Relaxed surfaces of PdCu4O5 (C2/c)

Miller indices refer to the conventional cell with roughly a = 16.3 Å, b = 4.1 Å, c = 6.7 Å, beta = 90.4°. A slab's termination, or an adsorbate's site, needn't be the most stable one. Unless it was free, the lattice is the bulk crystal's, which may come from another functional.

A (112) slab (40 Cu, 50 O and 10 Pd atoms), relaxed in r2SCAN:
100
Lattice="8.1906 0 0 -1.9813 10.4917 0 0 0 26.0113" pbc="T T F"
O 4.756 4.792 7.232
O 0.78 0.63 7.276
O 6.845 2.8 7.321
O 0.841 9.035 7.304
O 2.823 6.903 7.369
Cu 2.982 5.057 7.845
Cu -0.963 9.281 7.85
Pd 7.085 0.891 7.859
Cu 1.908 1.857 7.939
Cu 5.003 3.021 7.861
Pd 6.038 6.092 7.871
Cu 1.026 7.219 7.883
Cu 4.055 8.091 7.921
Cu -0.174 4.011 7.973
Cu 1.961 10.264 7.977
O 5.144 1.14 8.449
O 1.116 5.328 8.44
O 5.335 9.422 8.404
O 3.131 3.203 8.456
O -0.786 7.466 8.533
O 1.723 1.548 9.837
O 3.713 7.881 9.832
O -0.247 3.64 9.875
O 5.802 5.871 9.858
O 1.758 9.94 9.876
Cu 4.996 0.775 10.384
Cu -0.085 1.794 10.435
Cu 2.933 2.901 10.406
Pd 6.038 3.958 10.442
Cu 0.947 5.02 10.384
Pd 5.06 9.211 10.438
Cu 3.959 6.097 10.482
Cu -1.093 7.175 10.462
Cu 1.946 8.136 10.499
Cu -0.036 10.264 10.499
O 6.276 2.055 11.034
O 4.131 4.251 11.044
O 2.152 6.329 11.11
O 0.165 8.457 11.134
O 0.177 0.042 11.181
O 4.646 0.463 12.304
O 2.678 2.532 12.313
O 0.684 4.657 12.295
O 6.888 6.747 12.355
O 4.749 8.956 12.417
Cu 3.941 3.843 12.931
Cu 2.879 0.734 13.02
Pd 5.983 1.799 13.006
Cu 0.896 2.864 12.992
Cu 7.069 4.895 12.955
Cu 1.891 5.988 13.001
Pd 4.992 7.045 13.006
Cu -0.098 8.102 13.011
Cu 2.914 9.195 13.056
Cu 6.043 10.247 13.081
O 5.235 5.134 13.595
O 1.097 1.067 13.699
O 7.319 3.136 13.708
O 3.096 7.343 13.656
O 1.109 9.433 13.716
O 3.598 3.557 14.831
O 1.628 5.633 14.877
O -0.358 7.76 14.901
O 5.689 1.543 14.978
O 5.853 9.839 14.968
Cu 1.83 3.826 15.513
Cu -0.153 5.954 15.513
Cu 2.886 6.915 15.549
Cu 6.024 7.992 15.529
Cu 0.842 0.698 15.605
Cu 3.86 1.804 15.577
Cu 6.969 2.824 15.628
Pd 4.924 4.879 15.574
Cu 0.846 9.07 15.627
Pd 3.946 10.132 15.569
O 0.035 4.15 16.136
O 2.04 10.45 16.136
O 2.053 2.05 16.175
O 6.271 6.209 16.181
O 4.182 8.219 16.154
O 2.579 6.623 17.478
O 0.644 0.395 17.556
O 6.822 2.458 17.563
O 4.65 4.668 17.609
O 0.677 8.762 17.571
Cu -0.167 3.825 18.035
Cu 1.968 10.078 18.038
Cu 1.868 1.74 18.073
Cu 5.93 5.999 18.091
Cu 0.768 6.871 18.129
Pd 3.946 7.997 18.141
Cu 6.962 0.577 18.151
Pd 4.881 2.707 18.153
Cu 2.757 4.809 18.162
Cu -1.188 9.032 18.166
O -1.029 7.187 18.644
O 5.12 0.798 18.69
O 2.995 2.968 18.736
O 0.953 5.054 18.707
O 5.228 9.298 18.779

A (510) slab (40 Cu, 50 O and 10 Pd atoms), relaxed in r2SCAN:
100
Lattice="6.7361 0 0 -0.1378 13.0386 0 0 0 25.6888" pbc="T T F"
O 4.877 10.647 7.225
O 2.291 5.267 7.294
O 3.632 7.895 7.265
O 6.388 0.119 7.425
O 0.95 2.715 7.399
Cu 5.988 1.935 7.839
Cu 0.594 4.533 7.783
Cu 1.946 7.065 7.828
Pd 3.214 9.764 7.833
Pd 6.514 9.798 7.827
Cu 4.533 12.434 7.812
Cu 3.842 4.548 7.888
Cu 5.204 7.225 7.854
Cu 2.506 2.001 7.961
Cu 1.049 12.373 7.978
O 4.209 1.231 8.32
O 5.548 3.817 8.275
O 0.138 6.371 8.268
O 1.498 8.88 8.44
O 2.778 11.697 8.381
O 3.554 4.562 9.796
O 4.899 7.344 9.776
O 6.245 9.875 9.829
O 2.281 1.979 9.879
O 0.798 12.432 9.899
Cu 5.278 3.9 10.241
Cu 0.578 1.234 10.35
Cu 3.971 1.221 10.291
Pd 6.588 6.462 10.318
Cu 4.511 9.154 10.305
Cu 2.489 11.697 10.331
Cu 1.884 3.782 10.405
Pd 3.21 6.46 10.383
Cu 1.169 9.019 10.365
Cu 5.834 11.683 10.373
O 0.164 3.043 10.843
O 5.628 0.472 10.881
O 4.155 10.936 10.911
O 1.518 5.584 11
O 2.861 8.359 10.982
O 3.582 1.28 12.199
O 4.917 4.047 12.182
O 6.259 6.592 12.32
O 0.796 9.153 12.274
O 2.166 11.728 12.259
Cu 5.285 0.602 12.78
Pd 3.23 3.17 12.845
Pd 6.598 3.17 12.845
Cu 4.541 5.852 12.822
Cu 0.475 10.981 12.825
Cu 3.847 10.969 12.827
Cu 1.92 0.488 12.868
Cu 1.176 5.738 12.91
Cu 2.476 8.409 12.863
Cu 5.848 8.397 12.866
O 4.156 7.65 13.431
O 5.527 10.225 13.416
O 0.064 12.787 13.37
O 1.544 2.293 13.508
O 2.879 5.06 13.492
O 4.943 0.756 14.69
O 3.462 11.019 14.708
O 6.297 3.296 14.847
O 0.833 5.868 14.81
O 2.168 8.442 14.78
Cu 4.577 2.557 15.285
Cu 5.883 5.105 15.34
Cu 0.488 7.695 15.317
Cu 5.153 10.36 15.325
Pd 3.112 12.918 15.308
Cu 1.183 2.44 15.45
Cu 2.49 5.119 15.399
Cu 3.833 7.682 15.359
Cu 1.812 10.224 15.385
Pd 6.471 12.917 15.372
O 4.179 4.361 15.811
O 5.525 6.946 15.791
O 2.907 1.777 15.894
O 0.078 9.503 15.861
O 1.424 12.035 15.915
O 4.825 10.498 17.25
O 3.545 7.681 17.309
O 0.913 2.522 17.415
O 2.252 5.109 17.37
O 6.185 13.007 17.422
Cu 3.955 4.339 17.729
Cu 5.273 7.005 17.712
Cu 2.619 1.791 17.803
Cu 1.119 12.153 17.837
Cu 5.867 1.806 17.908
Cu 0.473 4.405 17.851
Cu 1.79 6.944 17.878
Pd 3.108 9.614 17.857
Pd 6.544 9.58 17.863
Cu 4.376 12.313 17.863
O 5.511 3.625 18.291
O 0.073 6.22 18.265
O 4.169 1.072 18.397
O 2.691 11.483 18.425
O 1.445 8.731 18.465

A (100) slab (16 Cu, 20 O and 4 Pd atoms), relaxed in r2SCAN with the first 16 atoms held:
40
Lattice="4.142 0 0 0 6.7361 0 0 0 28.6019" pbc="T T F"
O 3.174 1.546 11.873
Pd 2.071 3.23 11.873
O 0.968 4.914 11.873
Pd 2.071 6.598 11.873
Cu 0.071 1.182 13.483
O 0.967 2.893 13.539
Cu 4.071 4.55 13.483
O 3.175 6.261 13.539
O 1.118 0.803 15.063
Cu 2.066 2.487 15.068
O 3.024 4.171 15.063
Cu 2.076 5.855 15.068
Cu 4.137 0.468 16.602
O 3.189 2.152 16.607
Cu 0.005 3.836 16.602
O 0.953 5.52 16.607
O 3.354 0.923 7.191
O 0.788 4.291 7.192
Cu 0.019 2.561 7.271
Cu 4.122 5.929 7.271
Cu 2.109 0.617 8.664
Cu 2.033 3.985 8.664
O 1.207 2.286 8.757
O 2.935 5.655 8.757
O 0.961 0.197 10.206
O 3.181 3.565 10.206
Cu 0.085 1.909 10.281
Cu 4.057 5.277 10.282
O 3.041 0.066 18.142
O 1.102 3.434 18.142
Cu 2.135 1.775 18.173
Cu 2.007 5.143 18.173
O 1.044 1.393 19.727
O 3.098 4.761 19.727
Pd 4.1 3.062 19.797
Pd 0.042 6.43 19.797
Cu 2.137 1.032 21.28
Cu 2.005 4.4 21.28
O 2.899 2.708 21.404
O 1.243 6.076 21.404

A (100) slab (48 Cu, 60 O and 12 Pd atoms), relaxed in r2SCAN:
120
Lattice="6.7361 0 0 0 12.426 0 0 0 31.6702" pbc="T T F"
Cu 5.853 0.012 7.442
O 0.838 0.759 7.359
O 4.206 11.664 7.364
Cu 2.485 12.41 7.442
Cu 0.587 2.094 8.713
O 2.263 2.984 8.667
O 5.623 9.442 8.676
Cu 3.949 10.331 8.719
O 5.538 1.349 8.826
Cu 3.809 2.076 8.825
Cu 0.435 10.35 8.832
O 2.164 11.076 8.827
O 0.194 3.274 10.203
Cu 1.983 4.089 10.201
O 3.669 5.082 10.205
O 0.294 7.345 10.206
Cu 5.345 8.338 10.209
O 3.553 9.154 10.212
O 3.519 0.88 10.321
Cu 5.255 4.205 10.348
O 0.15 11.545 10.331
Cu 5.253 0.131 10.357
Cu 1.878 8.223 10.354
Cu 1.886 12.293 10.358
O 1.587 5.11 11.821
Pd 3.276 6.194 11.812
Pd 6.645 6.233 11.814
O 4.953 7.316 11.83
O 1.535 0.984 11.921
Pd 3.222 2.053 11.935
Pd 6.608 2.099 11.884
O 4.911 3.13 11.945
Pd 3.228 10.328 11.892
Pd 6.577 10.371 11.942
O 4.891 11.442 11.92
O 1.53 9.296 11.954
Cu 4.539 0.072 13.511
O 6.256 0.976 13.541
Cu 1.195 4.101 13.454
Cu 4.561 4.235 13.488
O 6.276 5.129 13.497
O 2.89 7.298 13.492
Cu 1.176 8.194 13.497
Cu 4.544 8.324 13.463
Cu 1.169 12.351 13.51
O 2.898 3.205 13.561
O 6.244 9.22 13.568
O 2.883 11.449 13.553
O 0.808 3.049 15.046
Cu 5.869 6.218 15.046
O 4.178 1.13 15.082
Cu 2.487 2.091 15.073
Cu 5.863 2.084 15.065
O 4.189 5.282 15.054
Cu 2.503 6.226 15.053
O 0.815 7.159 15.075
O 4.145 9.372 15.059
Cu 2.47 10.338 15.073
Cu 5.833 10.321 15.088
O 0.785 11.285 15.073
O 2.145 0.941 16.589
O 5.538 3.212 16.598
Cu 0.49 4.176 16.582
Cu 3.853 4.159 16.597
O 2.178 5.125 16.611
O 5.508 7.338 16.595
Cu 0.454 8.279 16.625
Cu 3.82 8.271 16.617
O 2.134 9.215 16.617
O 5.514 11.448 16.624
Cu 0.46 12.413 16.605
Cu 3.836 12.406 16.598
O 0.067 1.095 18.13
O 3.439 3.048 18.117
O 0.079 5.277 18.102
O 3.424 11.292 18.109
Cu 1.783 1.999 18.159
Cu 5.153 2.146 18.16
Cu 1.779 6.173 18.208
Cu 5.147 6.303 18.173
O 3.433 7.199 18.179
O 0.047 9.368 18.173
Cu 1.761 10.262 18.183
Cu 5.128 10.396 18.216
Pd 3.101 0.018 19.735
O 4.788 1.087 19.75
Pd 6.482 4.125 19.728
O 4.793 5.201 19.716
O 1.411 11.368 19.725
O 1.432 3.055 19.751
Pd 3.094 4.169 19.778
O 1.369 7.182 19.84
O 4.736 9.387 19.849
Pd 6.451 12.398 19.786
Pd 3.047 8.303 19.858
Pd 6.414 8.264 19.857
O 2.805 1.191 21.349
Cu 1.07 1.94 21.313
Cu 4.437 2.204 21.312
O 6.173 2.952 21.339
Cu 4.445 6.274 21.316
Cu 1.068 10.292 21.322
O 2.77 5.343 21.458
Cu 0.978 6.159 21.461
O 6.029 7.152 21.464
O 2.654 9.415 21.466
Cu 4.34 10.409 21.469
O 6.129 11.223 21.467
O 0.785 0.721 22.844
O 4.159 3.421 22.844
Cu 5.888 4.147 22.838
Cu 2.513 12.421 22.845
Cu 2.374 4.166 22.952
O 0.7 5.055 22.995
O 4.06 11.513 23.003
Cu 5.736 12.403 22.958
Cu 0.47 2.059 24.228
Cu 3.838 2.087 24.229
O 5.485 1.312 24.311
O 2.117 2.833 24.306

A (102) slab (56 Cu, 70 O and 14 Pd atoms), relaxed in r2SCAN:
140
Lattice="4.142 0 0 0 32.5199 0 0 0 24.2162" pbc="T T F"
Pd 0.05 0.739 7.236
O 0.986 2.474 7.193
O 3.251 5.639 7.216
O 0.862 8.888 7.203
O 3.211 12.136 7.24
O 0.998 15.275 7.237
Pd 4.092 16.999 7.236
O 3.156 18.734 7.192
O 0.891 21.899 7.216
O 3.28 25.148 7.203
O 0.931 28.396 7.24
O 3.144 31.535 7.237
Cu 0.046 4.075 7.323
Cu 4.134 7.285 7.317
Cu 4.061 10.518 7.329
Cu 0.039 13.73 7.333
Cu 4.096 20.335 7.323
Cu 0.008 23.545 7.317
Cu 0.08 26.778 7.329
Cu 4.103 29.989 7.333
O 3.076 1.108 8.831
Cu 2.044 2.755 8.784
Cu 2.152 5.963 8.796
Pd 2.051 9.25 8.824
O 1.038 10.958 8.847
Cu 2.116 12.517 8.822
Cu 2.07 15.702 8.811
O 1.066 17.368 8.83
Cu 2.098 19.015 8.784
Cu 1.99 22.223 8.796
Pd 2.091 25.51 8.825
O 3.104 27.217 8.847
Cu 2.026 28.777 8.823
Cu 2.072 31.961 8.811
O 1.082 4.394 8.914
O 3.139 7.569 8.934
O 3.133 14.125 8.884
O 3.061 20.654 8.914
O 1.003 23.829 8.934
O 1.009 30.384 8.884
O 3.106 3.189 10.411
O 1.135 6.378 10.448
O 1.036 19.449 10.411
O 3.007 22.638 10.449
Pd 0.057 1.496 10.462
Cu 0.057 4.781 10.49
Cu 0.072 7.99 10.496
O 3.185 9.641 10.467
Cu 0.087 11.296 10.481
O 1.106 12.933 10.471
Cu 4.096 14.496 10.492
O 2.973 16.067 10.514
Pd 4.085 17.756 10.462
Cu 4.085 21.041 10.49
Cu 4.07 24.25 10.497
O 0.957 25.901 10.467
Cu 4.055 27.556 10.481
O 3.036 29.193 10.471
Cu 0.046 30.756 10.492
O 1.169 32.326 10.514
Cu 2.192 0.245 12.128
O 1.147 1.887 12.108
Cu 2.192 3.529 12.089
O 3.219 5.16 12.101
Cu 2.086 6.733 12.095
Pd 2.071 10.017 12.108
O 3.159 11.722 12.054
Cu 2.056 13.301 12.121
O 0.923 14.874 12.115
Cu 1.95 16.505 12.127
O 2.995 18.147 12.108
Cu 1.95 19.789 12.089
O 0.923 21.42 12.101
Cu 2.056 22.992 12.096
Pd 2.071 26.277 12.108
O 0.983 27.982 12.054
Cu 2.086 29.561 12.121
O 3.219 31.134 12.115
O 0.983 8.311 12.162
O 3.159 24.571 12.163
O 1.169 3.967 13.702
Cu 0.046 5.538 13.724
O 3.036 7.101 13.745
Cu 4.055 8.738 13.735
O 0.957 10.392 13.749
Cu 4.07 12.044 13.72
Cu 4.085 15.252 13.726
O 2.973 20.227 13.702
Cu 4.096 21.798 13.724
O 1.106 23.36 13.745
Cu 0.087 24.997 13.735
O 3.185 26.652 13.75
Cu 0.072 28.304 13.72
Cu 0.057 31.512 13.726
O 3.106 0.584 13.806
Pd 0.057 2.278 13.754
O 3.007 13.656 13.768
O 1.036 16.844 13.806
Pd 4.085 18.538 13.755
O 1.135 29.916 13.768
O 1.009 5.909 15.332
O 1.003 12.465 15.282
O 3.061 15.64 15.302
O 3.133 22.169 15.332
O 3.139 28.725 15.282
O 1.082 31.9 15.302
Cu 2.044 1.019 15.433
O 3.076 2.666 15.386
Cu 2.072 4.332 15.405
Cu 2.026 7.517 15.394
O 3.104 9.076 15.369
Pd 2.091 10.784 15.392
Cu 1.99 14.07 15.42
Cu 2.098 17.278 15.433
O 1.066 18.926 15.386
Cu 2.07 20.592 15.405
Cu 2.116 23.777 15.394
O 1.038 25.336 15.37
Pd 2.051 27.043 15.392
Cu 2.152 30.33 15.42
Cu 4.103 6.304 16.883
Cu 0.08 9.515 16.888
Cu 0.008 12.749 16.899
Cu 4.096 15.958 16.894
Cu 0.039 22.564 16.883
Cu 4.061 25.775 16.888
Cu 4.134 29.009 16.899
Cu 0.046 32.219 16.893
O 0.986 1.3 17.024
Pd 0.05 3.035 16.98
O 3.144 4.759 16.979
O 0.931 7.898 16.977
O 3.28 11.146 17.013
O 0.891 14.395 17.001
O 3.156 17.56 17.024
Pd 4.092 19.294 16.981
O 0.998 21.019 16.98
O 3.211 24.157 16.977
O 0.862 27.406 17.013
O 3.251 30.655 17.001
